Relaxed structures: Fm-3m Cu(111) on P63/mmc Pt2Si3(0001)

7 cells of Cu(111) on 3 of Pt2Si3(0001), with [2-31] along [1-100]; the film is strained by +1.2% and +1.2% in the plane and −0.8% along its normal. The learned potential PET-MAD placed the film on the substrate, for up to three pairs of terminations. DFT then relaxed up to 6 Å on each side of the interface, with the rest of the substrate held and the rest of the film rigid, and the same atoms of each slab alone.

The interface (Cu42Pt12Si18), relaxed in r2SCAN+rVV10:
72
Lattice="0 6.7595 0 -5.8539 -3.3798 0 0 0 35.84" pbc="T T F"
Pt -3.913 -2.249 6.949
Pt -1.962 1.131 6.949
Pt -0.01 4.511 6.949
Si -1.962 -1.123 7.545
Si -3.913 2.257 7.545
Si -0.011 2.257 7.545
Si -3.91 -2.246 9.28
Si -1.959 1.134 9.28
Si -0.007 4.514 9.28
Pt -1.959 -1.119 10.027
Pt -3.91 2.261 10.027
Pt -0.008 2.261 10.027
Si -3.908 0.006 11.387
Si -0.006 0.006 11.387
Si -1.957 3.386 11.387
Pt -1.923 -1.098 12.746
Pt -3.892 2.214 12.746
Pt -0.04 2.267 12.746
Si -3.909 -2.249 13.484
Si -0.006 4.511 13.637
Si -1.957 1.131 13.678
Si -1.933 -1.083 15.159
Si -3.897 2.214 15.158
Si -0.062 2.268 15.162
Pt -3.915 -2.248 15.857
Pt -0.011 4.515 16.117
Pt -1.965 1.131 16.19
Si -3.96 -0.109 16.983
Si -5.739 3.399 16.984
Si -2.035 3.483 16.981
Cu -3.901 4.505 18.582
Cu -5.535 -0.282 18.817
Cu -4.788 2.1 18.809
Cu -1.368 4.932 18.807
Cu -2.995 0.17 18.979
Cu -0.595 0.689 18.99
Cu -2.245 2.506 18.979
Cu -5.252 -1.742 20.865
Cu -2.773 -1.343 20.857
Cu -4.455 0.673 20.904
Cu -3.666 3.071 20.859
Cu -1.083 3.515 20.904
Cu -0.302 5.932 20.905
Cu -1.947 1.118 21.003
Cu -4.154 -0.808 22.919
Cu -1.67 -0.347 22.949
Cu -5.843 1.118 22.933
Cu -3.348 1.622 22.947
Cu -0.802 2.087 22.948
Cu -5.016 3.545 22.918
Cu -2.501 4.005 22.916
Cu -5.563 -0.324 24.969
Cu -3.054 0.158 24.969
Cu -0.545 0.641 24.969
Cu -4.727 2.09 24.969
Cu -2.218 2.573 24.969
Cu -3.891 4.504 24.969
Cu -1.382 4.987 24.969
Cu -5.276 -1.772 26.986
Cu -2.767 -1.289 26.986
Cu -4.439 0.642 26.986
Cu -1.93 1.125 26.986
Cu -3.603 3.056 26.986
Cu -1.094 3.539 26.986
Cu -0.258 5.953 26.986
Cu -4.161 -0.806 28.994
Cu -1.652 -0.323 28.994
Cu -5.834 1.125 28.994
Cu -3.325 1.608 28.994
Cu -0.816 2.091 28.994
Cu -4.998 3.539 28.994
Cu -2.489 4.022 28.994

The strained slab of Fm-3m Cu(111) alone (Cu42), relaxed in r2SCAN+rVV10:
42
Lattice="0 6.7595 0 -5.8539 -3.3798 0 0 0 24" pbc="T T F"
Cu -5.563 -0.333 6.967
Cu -3.054 0.151 6.966
Cu -0.546 0.633 6.966
Cu -4.726 2.082 6.968
Cu -2.217 2.564 6.966
Cu -3.89 4.496 6.969
Cu -1.381 4.978 6.967
Cu -5.285 -1.779 8.976
Cu -2.775 -1.296 8.976
Cu -4.448 0.636 8.975
Cu -1.94 1.118 8.978
Cu -3.613 3.049 8.976
Cu -1.103 3.531 8.975
Cu -0.269 5.946 8.976
Cu -4.171 -0.81 10.992
Cu -1.664 -0.328 10.992
Cu -5.845 1.121 10.992
Cu -3.336 1.605 10.993
Cu -0.826 2.086 10.993
Cu -5.009 3.535 10.992
Cu -2.499 4.017 10.992
Cu -5.566 -0.326 13.008
Cu -3.058 0.157 13.008
Cu -0.549 0.64 13.008
Cu -4.73 2.088 13.008
Cu -2.221 2.571 13.008
Cu -3.894 4.503 13.008
Cu -1.385 4.985 13.008
Cu -5.279 -1.773 15.025
Cu -2.77 -1.29 15.025
Cu -4.443 0.641 15.025
Cu -1.934 1.124 15.025
Cu -3.606 3.055 15.025
Cu -1.097 3.538 15.025
Cu -0.261 5.952 15.025
Cu -4.165 -0.807 17.034
Cu -1.656 -0.325 17.034
Cu -5.837 1.124 17.034
Cu -3.328 1.607 17.034
Cu -0.82 2.09 17.034
Cu -5.001 3.538 17.034
Cu -2.492 4.021 17.034

The interface (Cu42Pt12Si18), relaxed in r2SCAN+rVV10:
72
Lattice="0 6.7595 0 -5.8539 -3.3798 0 0 0 35.84" pbc="T T F"
Si -3.895 -2.232 6.865
Si -5.846 1.148 6.865
Si -1.943 1.148 6.865
Pt -5.846 -1.106 7.541
Pt -1.943 -1.106 7.541
Pt -3.894 2.274 7.541
Si -5.849 -3.364 8.787
Si -3.898 0.016 8.787
Si -1.946 3.395 8.787
Pt -1.96 -1.127 10.259
Pt -3.911 2.253 10.259
Pt -0.009 2.253 10.259
Si -3.91 -2.252 11.123
Si -1.959 1.127 11.123
Si -0.007 4.507 11.123
Si -5.84 -1.207 12.651
Si -3.912 2.227 12.674
Si -1.926 5.621 12.689
Pt -5.832 0.998 13.452
Pt -3.881 4.452 13.541
Pt -1.946 1.11 13.573
Si -1.975 3.687 15.041
Si -3.868 0.382 15.072
Si -0.021 0.467 15.083
Pt -0.021 4.985 16.009
Pt -3.913 -1.776 16.266
Pt -1.967 1.612 16.377
Si -1.897 -0.767 17.034
Si -5.813 -0.574 17.032
Si -4.053 2.701 17.034
Cu -0.015 4.984 18.682
Cu -5.004 -2.721 18.849
Cu -4.205 -0.349 18.879
Cu -2.548 4.525 18.86
Cu -1.672 0.224 19.023
Cu -3.324 2.05 19.042
Cu -0.906 2.57 19.045
Cu -5.564 0.194 20.922
Cu -4.793 2.591 20.91
Cu -1.401 5.44 20.903
Cu -3.919 -1.768 20.964
Cu -3.083 0.624 21.009
Cu -0.548 1.137 21.003
Cu -2.262 3.079 21.007
Cu -5.298 -1.263 22.998
Cu -2.782 -0.816 22.996
Cu -4.469 1.144 22.988
Cu -1.957 1.617 23.007
Cu -3.652 3.543 22.997
Cu -1.112 4.032 22.987
Cu -0.294 6.434 22.985
Cu -5.024 -2.726 25.029
Cu -4.188 -0.312 25.029
Cu -1.679 0.171 25.029
Cu -3.351 2.102 25.029
Cu -0.843 2.585 25.029
Cu -2.515 4.516 25.029
Cu -0.006 4.999 25.029
Cu -3.9 -1.76 27.046
Cu -5.573 0.172 27.046
Cu -3.064 0.654 27.046
Cu -0.555 1.137 27.046
Cu -4.736 2.586 27.046
Cu -2.228 3.068 27.046
Cu -1.391 5.483 27.046
Cu -5.295 -1.277 29.055
Cu -2.786 -0.794 29.055
Cu -4.458 1.137 29.055
Cu -1.95 1.62 29.055
Cu -3.622 3.551 29.055
Cu -1.113 4.034 29.055
Cu -0.277 6.448 29.055

The interface (Cu42Pt12Si18), relaxed in r2SCAN+rVV10:
72
Lattice="0 6.7595 0 -5.8539 -3.3798 0 0 0 35.84" pbc="T T F"
Si -3.909 0.006 6.801
Si -0.006 0.005 6.801
Si -1.958 3.385 6.801
Pt -1.958 -1.121 7.593
Pt -3.909 2.259 7.593
Pt -0.006 2.259 7.593
Si -3.909 -2.249 8.54
Si -1.957 1.131 8.54
Si -0.006 4.511 8.54
Si -5.852 -1.129 10.093
Si -3.9 2.251 10.093
Si -1.949 5.631 10.093
Pt -5.852 1.125 10.944
Pt -1.949 1.125 10.944
Pt -3.9 4.504 10.944
Si -3.931 0.007 12.297
Si -1.979 3.386 12.31
Si -0.035 0.007 12.363
Pt -3.938 -2.224 13.655
Pt -2.034 1.15 13.66
Pt -0.049 4.494 13.661
Si -1.973 -1.104 14.497
Si -0.057 2.232 14.497
Si -3.976 2.286 14.501
Si -3.857 -2.168 16.152
Si -5.852 1.01 16.16
Si -2.104 1.15 16.164
Pt -0.063 2.131 16.87
Pt -4.024 2.341 16.874
Pt -1.869 5.656 16.87
Cu -1.993 3.369 18.655
Cu -1.21 0.89 18.864
Cu -4.536 3.931 18.878
Cu -0.233 5.29 18.869
Cu -2.894 -0.999 19.133
Cu -5.33 -0.431 19.141
Cu -3.617 1.393 19.136
Cu -0.047 -0.012 20.963
Cu -0.945 2.373 20.954
Cu -3.386 2.952 20.953
Cu -1.662 4.782 20.951
Cu -4.258 -1.463 21.082
Cu -2.534 0.445 21.079
Cu -5.052 0.987 21.081
Cu -5.656 -1.934 23.046
Cu -1.426 -0.502 23.048
Cu -2.296 1.944 23.032
Cu -4.78 2.442 23.047
Cu -0.612 3.846 23.035
Cu -3.099 4.354 23.033
Cu -3.953 0.003 23.077
Cu -2.833 -0.96 25.083
Cu -5.341 -0.477 25.083
Cu -1.16 0.971 25.083
Cu -3.669 1.454 25.083
Cu -1.996 3.385 25.083
Cu -4.505 3.868 25.083
Cu -0.324 5.317 25.083
Cu -4.232 -1.45 27.1
Cu -0.05 -0.001 27.1
Cu -2.559 0.481 27.1
Cu -5.068 0.964 27.1
Cu -0.886 2.413 27.1
Cu -3.395 2.895 27.1
Cu -1.723 4.827 27.1
Cu -5.625 -1.932 29.108
Cu -1.444 -0.483 29.108
Cu -3.952 -0.001 29.108
Cu -2.28 1.931 29.108
Cu -4.789 2.413 29.108
Cu -0.607 3.862 29.108
Cu -3.116 4.345 29.108
